Relaxed surfaces of MgSO3 (R-3)

Miller indices refer to the conventional cell with roughly a = 12.7 Å, c = 7.8 Å. A slab's termination, or an adsorbate's site, needn't be the most stable one. Unless it was free, the lattice is the bulk crystal's, which may come from another functional.

A (11-20) slab (12 Mg, 36 O and 12 S atoms), relaxed in r2SCAN:
60
Lattice="7.7131 0 0 2.5912 7.2969 0 0 0 26.1036" pbc="T T F"
O 6.343 7.095 7.205
S 2.819 1.012 7.51
O 6.146 1.492 7.527
S 6.901 2.728 7.883
O 1.649 0.224 8.164
Mg 5.156 5.646 8.169
O 5.785 3.748 8.31
O 3.533 1.686 8.688
O 3.406 4.699 8.74
Mg 5.144 0.264 8.777
S 1.881 4.994 8.776
O 9.509 6.527 8.801
O 7.562 2.384 9.263
O 6.371 6.27 9.705
Mg 0.632 0.511 9.887
Mg 4.435 3.144 9.858
O 9.195 4.606 10.205
O 5.365 1.35 10.567
O 4.276 6.166 10.905
O 5.841 4.326 10.996
Mg 7.71 3.424 11.056
S 5.784 5.861 11.075
O 1.437 1.878 11.219
O 9.669 7.198 11.456
O 3.345 3.293 11.624
S 5.962 0.86 11.908
Mg 2.567 5.256 11.875
S 2.63 2.038 12.168
O 6.739 2.087 12.42
O 8.333 4.759 12.626
O 1.971 2.538 13.478
O 3.565 5.21 13.683
S 7.674 5.259 13.935
Mg 7.738 2.041 14.228
S 4.342 6.437 14.196
O 6.959 4.004 14.48
O 0.635 0.099 14.648
O 8.867 5.419 14.885
S 4.52 1.436 15.028
Mg 2.594 3.873 15.048
O 4.463 2.971 15.108
O 6.028 1.131 15.199
O 4.94 5.947 15.537
O 1.109 2.69 15.899
Mg 5.869 4.153 16.245
Mg 9.672 6.786 16.217
O 3.933 1.027 16.399
O 2.742 4.912 16.84
O 0.795 0.77 17.302
S 8.424 2.303 17.327
Mg 5.16 7.033 17.326
O 6.898 2.598 17.364
O 6.771 5.611 17.415
O 4.519 3.549 17.794
Mg 5.148 1.651 17.935
O 8.655 7.073 17.939
S 3.403 4.569 18.221
O 4.159 5.805 18.577
S 7.485 6.285 18.593
O 3.961 0.202 18.899

A (10-10) slab (18 Mg, 54 O and 18 S atoms), relaxed in r2SCAN:
90
Lattice="7.7433 0 0 0 12.5892 0 0 0 26.9143" pbc="T T F"
O 0.95 1.347 7.806
S 2.354 0.872 7.958
S 5.815 10.941 8.028
O 6.907 12.033 8.172
O 6.286 2.961 8.388
O 6.685 9.698 8.399
O 2.218 12.107 8.757
Mg 0.692 10.731 8.91
O 2.963 1.828 9.039
Mg 7.174 1.177 9.162
S 7.119 3.913 9.306
O 4.944 11.104 9.276
Mg 4.526 3 9.527
O 4.26 8.365 9.53
O 2.244 9.699 9.678
S 2.844 8.288 9.998
O 0.256 2.926 10.083
O 5.989 4.296 10.298
Mg 5.757 9.462 10.348
O 5.521 1.457 10.418
Mg 3.273 11.412 10.445
O 3.061 3.832 10.702
O 7.433 10.703 10.71
O 0.544 0.371 10.78
Mg 1.925 2.015 10.912
O 3.5 0.648 11.425
O 6.123 7.721 11.383
S 2.816 5.167 11.466
O 2.966 8.343 11.565
S 7.545 7.209 11.674
S 0.288 11.731 11.693
S 4.926 1.094 11.796
O 4.235 5.649 11.82
O 4.656 10.509 11.816
O 1.702 11.179 11.924
Mg 5.859 4.335 12.317
O 4.704 2.479 12.45
O 7.309 5.902 12.465
O 2.269 4.706 12.819
Mg 4.472 7.46 12.779
O 0.299 8.179 12.758
O 1.659 2.088 12.963
Mg 1.928 9.425 13
O 7.452 3.466 13.297
S 4.917 10.535 13.34
S 0.245 2.055 13.575
O 5.454 9.123 13.617
Mg 3.235 3.164 13.914
O 3.503 10.501 13.951
Mg 0.69 5.13 14.135
O 2.894 7.883 14.095
O 4.864 4.41 14.156
O 5.596 6.687 14.45
O 0.458 10.11 14.465
Mg 7.046 8.254 14.597
O 3.46 1.411 14.991
O 0.506 2.08 15.098
O 0.927 6.94 15.094
S 0.236 11.495 15.118
S 4.874 0.858 15.222
S 5.361 5.38 15.24
O 2.197 4.246 15.349
S 2.346 7.423 15.448
O 6.783 4.868 15.532
O 1.662 11.942 15.489
Mg 3.237 10.574 16.003
O 4.618 12.218 16.135
O 5.472 1.886 16.205
O 2.102 8.757 16.213
Mg 1.889 1.177 16.47
O 7.384 11.132 16.496
Mg 7.149 3.128 16.566
O 6.916 8.293 16.616
O 4.906 9.663 16.831
S 2.319 4.301 16.917
O 2.918 2.89 17.236
O 0.902 4.224 17.384
Mg 0.636 9.589 17.388
O 0.218 1.485 17.638
S 5.787 8.676 17.608
Mg 5.732 11.412 17.753
O 2.199 10.761 17.875
Mg 4.47 1.858 18.004
O 2.944 0.482 18.158
O 6.22 2.892 18.515
O 6.619 9.629 18.526
O 5.998 0.556 18.742
S 7.091 1.648 18.886
S 2.808 11.717 18.956
O 4.212 11.242 19.108

A (02-21) slab (18 Mg, 54 O and 18 S atoms), relaxed in r2SCAN:
90
Lattice="8.915 0 0 -0.0262 8.915 0 0 0 28.4074" pbc="T T F"
O 3.991 4.071 7.412
O 2.79 1.916 7.8
O 6.141 6.442 7.808
S 6.054 7.976 7.994
O 4.516 8.138 7.988
S 4.111 2.719 8.073
Mg 4.139 5.879 8.243
Mg 2.743 8.843 8.332
O 2.336 6.82 8.453
O 8.877 6.507 8.86
O 1.456 4.603 8.983
S 1.289 6.049 9.402
O 6.49 8.122 9.469
O 3.864 3.053 9.576
Mg 7.14 6.083 9.698
S 7.44 2.696 9.828
Mg 1.79 2.815 9.777
O 2.07 0.64 10.045
O 4.983 5.91 10.08
O 8.783 2.21 10.413
O 7.311 4.138 10.359
O 6.379 1.947 10.672
S 2.727 0.079 11.333
O 4.138 0.688 11.264
Mg 6.062 8.872 11.31
Mg 4.517 2.767 11.442
S 4.536 5.867 11.552
O 2.455 3.464 11.672
O 7.917 6.296 11.726
O 8.121 8.709 11.839
O 5.228 4.591 12.072
O 5.353 7.013 12.183
O 2.01 0.881 12.434
S 8.741 7.409 12.415
Mg 8.887 1.617 12.54
Mg 7.268 4.436 12.509
O 0.266 3.696 12.667
S 1.695 4.27 12.745
O 7.036 2.415 13.25
O 5.983 0.249 13.422
O 4.627 2.237 13.468
O 8.229 7.397 13.865
S 5.942 1.656 14.034
O 2.232 3.681 14.065
Mg 6.122 7.237 14.157
Mg 2.793 1.652 14.25
O 6.683 5.208 14.342
S 2.973 7.233 14.374
O 0.686 1.492 14.542
O 4.288 6.652 14.94
O 2.932 8.64 14.986
O 1.879 6.474 15.157
S 7.22 4.619 15.662
O 8.649 5.192 15.74
Mg 1.647 4.453 15.898
Mg 0.028 7.272 15.868
S 0.174 1.48 15.992
O 6.905 8.008 15.974
O 3.562 1.875 16.224
O 3.687 4.298 16.335
O 0.794 0.18 16.569
O 0.998 2.593 16.682
O 6.46 5.425 16.735
S 4.379 3.022 16.855
Mg 4.398 6.121 16.965
Mg 2.853 0.017 17.098
O 4.777 8.201 17.143
S 6.188 8.809 17.074
O 2.536 6.942 17.735
O 1.604 4.75 18.048
O 0.132 6.679 17.994
O 3.933 2.979 18.328
O 6.845 8.249 18.362
Mg 7.125 6.073 18.63
S 1.475 6.193 18.579
Mg 1.775 2.806 18.709
O 5.051 5.836 18.831
O 2.425 0.766 18.938
S 7.627 2.84 19.006
O 7.459 4.285 19.425
O 0.038 2.382 19.548
O 6.579 2.069 19.954
Mg 6.172 0.046 20.075
Mg 4.776 3.01 20.165
S 4.804 6.169 20.334
O 4.399 0.751 20.419
S 2.861 0.913 20.414
O 2.774 2.447 20.599
O 6.125 6.973 20.607
O 4.924 4.818 20.995

A (0001) slab (24 Mg, 72 O and 24 S atoms), relaxed in r2SCAN:
120
Lattice="12.5892 0 0 6.2946 10.9025 0 0 0 25.2456" pbc="T T F"
O 3.641 0.51 7.164
O 10.327 2.898 7.164
O 4.916 7.495 7.164
S 2.186 0.432 7.632
S 11.122 1.677 7.632
S 5.576 8.793 7.632
O 10.076 0.645 7.999
O 1.815 1.854 7.999
O 6.992 8.404 7.999
Mg 5.025 1.033 8.382
Mg 9.182 3.836 8.382
Mg 4.676 6.034 8.382
O 6.864 1.688 8.496
O 4.324 4.114 8.496
O 7.695 5.101 8.496
O 11.694 2.129 9.054
O 17.488 9.063 9.054
O 8.586 10.614 9.054
Mg 13.548 2.803 9.459
Mg 8.243 8.671 9.459
Mg 15.977 10.331 9.459
O 4.094 2.084 9.786
O 8.737 2.504 9.786
O 10.515 4.418 9.765
O 6.053 6.314 9.786
O 16.095 6.897 9.765
O 11.158 10.49 9.765
S 7.409 1.725 9.919
S 4.084 3.623 9.919
S 7.391 5.554 9.919
O 7.897 0.289 10.195
O 2.596 3.92 10.195
S 11.558 5.44 10.221
O 8.391 6.694 10.195
S 14.688 7.29 10.221
S 11.522 9.075 10.221
O 12.828 4.592 10.417
O 10.152 8.4 10.417
O 14.788 8.814 10.417
Mg 3.127 0.517 10.752
Mg 10.578 2.45 10.752
Mg 5.179 7.936 10.752
O 10.629 0.381 11.02
O 1.31 1.507 11.02
O 6.945 9.015 11.02
O 11.128 5.752 11.677
O 14.633 6.761 11.677
O 12.007 9.292 11.677
Mg 14.443 4.751 11.933
Mg 9.482 6.922 11.933
Mg 13.843 10.132 11.933
O 12.148 2.673 12.217
O 16.79 9.184 12.217
O 8.83 9.948 12.217
O 4.424 0.738 12.358
O 9.738 3.462 12.358
O 4.722 6.702 12.358
S 13.428 1.84 12.455
S 7.468 9.256 12.455
S 16.871 10.709 12.455
S 5.456 1.794 12.79
S 8.307 3.828 12.79
S 5.121 5.28 12.79
O 9.146 0.172 12.888
O 1.871 2.896 12.888
O 7.867 7.834 12.888
O 6.736 0.962 13.028
O 3.759 4.588 13.028
O 8.388 5.353 13.028
Mg 11.336 4.405 13.312
Mg 15.696 7.615 13.312
Mg 10.736 9.786 13.312
O 13.171 5.245 13.569
O 10.546 7.776 13.569
O 14.051 8.784 13.569
O 4.985 2.127 14.225
O 8.254 3.253 14.225
O 5.645 5.522 14.225
Mg 8.305 1.185 14.494
Mg 3.168 3.118 14.494
Mg 7.411 6.6 14.494
O 10.391 5.723 14.828
O 15.027 6.137 14.828
O 12.35 9.945 14.828
S 13.657 5.462 15.024
S 10.491 7.247 15.024
S 13.62 9.096 15.024
O 10.987 3.345 15.051
O 16.787 7.842 15.051
O 9.993 10.617 15.051
S 2.211 0.011 15.326
S 11.474 1.909 15.326
S 5.198 8.982 15.326
O 10.147 1.131 15.46
O 2.2 1.55 15.46
O 14.02 4.047 15.481
O 9.083 7.64 15.481
O 6.537 8.222 15.46
O 14.664 10.119 15.481
Mg 5.336 0.831 15.787
Mg 9.202 4.205 15.787
Mg 4.346 5.866 15.787
O 7.19 1.505 16.192
O 4.003 3.923 16.192
O 7.691 5.474 16.192
O 12.019 1.946 16.749
O 17.483 9.436 16.749
O 8.265 10.423 16.749
Mg 13.859 2.601 16.864
Mg 7.913 8.502 16.864
Mg 15.996 10.701 16.864
O 4.479 1.78 17.247
O 8.808 2.989 17.247
O 5.597 6.133 17.247
S 7.762 1.957 17.614
S 4.108 3.202 17.614
S 7.014 5.744 17.614
O 8.557 0.736 18.081
O 2.654 3.124 18.081
O 7.674 7.042 18.081
